Relaxed structures: P4/mmm TaRu(101) on Fd-3m LiZn(100)

4 cells of TaRu(101) on 3 of LiZn(100), with [010] along [001]; the film is strained by +0.2% and −0.1% in the plane and +0.1% along its normal. The learned potential PET-MAD placed the film on the substrate, for up to three pairs of terminations. DFT then relaxed up to 6 Å on each side of the interface, with the rest of the substrate held and the rest of the film rigid, and the same atoms of each slab alone.

The interface (24 Li, 24 Ru, 24 Ta and 24 Zn atoms), relaxed in r2SCAN+rVV10:
96
Lattice="4.2967 4.2967 0 -8.5933 4.2967 0 0 0 38.4" pbc="T T F"
Li -6.447 4.3 7.118
Li -2.151 4.3 7.118
Li 2.146 4.3 7.118
Zn -0.006 2.149 7.558
Zn -4.303 6.446 7.558
Zn -0.006 6.446 7.558
Zn -0.002 0.001 8.858
Zn -4.298 4.298 8.858
Zn -0.002 4.298 8.858
Li -2.151 2.151 8.954
Li 2.146 2.151 8.954
Li -2.151 6.447 8.954
Zn -6.445 4.298 10.376
Zn -2.148 4.298 10.376
Zn 2.148 4.298 10.376
Li -4.297 2.149 10.459
Li 0 2.149 10.459
Li -4.297 6.446 10.459
Li 0.001 0 11.888
Zn -2.149 2.148 11.895
Zn 2.147 2.148 11.895
Li -4.296 4.297 11.888
Li 0.001 4.297 11.888
Zn -2.149 6.445 11.895
Zn 0.016 2.132 13.412
Li -6.465 4.312 13.4
Li -2.145 4.296 13.372
Li 2.176 4.278 13.404
Zn -0.001 6.445 13.377
Zn -4.309 6.452 13.405
Li -2.139 2.104 14.919
Zn -4.32 4.3 14.892
Zn 0.035 4.289 14.892
Li -2.158 6.479 14.93
Li -6.438 6.447 14.969
Zn -4.291 8.578 14.97
Li -4.285 2.142 16.287
Zn -2.141 4.287 16.297
Li 0.017 2.132 16.413
Li -4.319 6.435 16.44
Zn -6.418 4.309 16.508
Zn 2.155 4.288 16.53
Li -4.163 4.181 17.806
Li -0.108 4.382 17.802
Zn -2.156 2.202 17.871
Zn -2.107 6.377 17.87
Zn 2.112 2.158 18.001
Li -8.552 4.276 18.034
Ta -0.349 2.501 20.026
Ta 1.815 4.642 19.97
Ru -3.194 3.198 20.112
Ta -5.923 3.768 20.053
Ru -0.999 5.296 20.112
Ta -3.764 5.916 20.101
Ru -6.334 6.335 20.497
Ru -4.189 8.49 20.527
Ru -1.597 1.588 22.216
Ru 0.567 3.734 22.227
Ta -2.019 4.171 22.184
Ta 0.124 6.32 22.165
Ru -4.71 4.702 22.386
Ru -2.552 6.85 22.384
Ta -7.479 5.33 22.653
Ta -5.331 7.484 22.651
Ru -3.001 3.001 24.444
Ru -0.852 5.152 24.445
Ta -5.53 3.383 24.605
Ta -3.383 5.531 24.605
Ta -0.281 2.425 24.666
Ta 1.866 4.576 24.664
Ru -5.993 5.99 24.81
Ru -3.844 8.139 24.807
Ru -1.021 1.019 26.904
Ru 1.127 3.167 26.904
Ta -1.558 3.704 26.904
Ru -4.244 4.242 26.904
Ta -6.929 4.779 26.904
Ta 0.59 5.853 26.904
Ru -2.095 6.39 26.904
Ta -4.781 6.927 26.904
Ta 0.094 2.056 29.183
Ru -2.586 2.587 29.169
Ta -5.276 3.13 29.183
Ta 2.243 4.204 29.183
Ru -0.438 4.735 29.169
Ta -3.128 5.278 29.183
Ru -5.809 5.809 29.169
Ru -3.66 7.958 29.169
Ru -0.976 0.972 31.22
Ru 1.172 3.12 31.22
Ru -4.198 4.194 31.22
Ru -2.05 6.343 31.22
Ta -1.512 3.672 31.433
Ta -6.883 4.746 31.433
Ta 0.636 5.82 31.433
Ta -4.735 6.894 31.433

The strained slab of P4/mmm TaRu(101) alone (24 Ru and 24 Ta atoms), relaxed in r2SCAN+rVV10:
48
Lattice="4.2967 4.2967 0 -8.5933 4.2967 0 0 0 25.6" pbc="T T F"
Ta -0.564 2.714 7.139
Ta -5.934 3.788 7.139
Ta 1.584 4.863 7.139
Ta -3.786 5.937 7.139
Ru -0.025 0.05 7.348
Ru 2.123 2.199 7.348
Ru -3.247 3.273 7.349
Ru -1.099 5.421 7.349
Ru -1.651 1.665 9.311
Ru 0.497 3.813 9.311
Ru -4.874 4.888 9.311
Ru -2.726 7.036 9.311
Ta 1.073 1.096 9.444
Ta -4.299 2.17 9.445
Ta 3.221 3.244 9.444
Ta -2.15 4.318 9.445
Ta -0.216 2.375 11.613
Ta -5.587 3.449 11.613
Ta 1.932 4.523 11.613
Ta -3.438 5.597 11.613
Ru -2.867 2.879 11.83
Ru -0.719 5.027 11.83
Ru -6.09 6.102 11.83
Ru -3.941 8.25 11.83
Ru -1.206 1.216 13.945
Ru 0.943 3.364 13.945
Ta -1.743 3.901 13.945
Ru -4.428 4.439 13.945
Ta -7.113 4.976 13.945
Ta 0.406 6.05 13.945
Ru -2.28 6.587 13.945
Ta -4.965 7.124 13.945
Ta -0.09 2.253 16.224
Ru -2.77 2.784 16.209
Ta -5.461 3.327 16.224
Ta 2.058 4.401 16.224
Ru -0.622 4.932 16.209
Ta -3.312 5.475 16.224
Ru -5.993 6.006 16.209
Ru -3.844 8.155 16.209
Ru -1.16 1.169 18.261
Ru 0.988 3.317 18.261
Ru -4.383 4.391 18.261
Ru -2.234 6.54 18.261
Ta -1.697 3.869 18.474
Ta -7.068 4.943 18.474
Ta 0.451 6.017 18.474
Ta -4.919 7.091 18.474
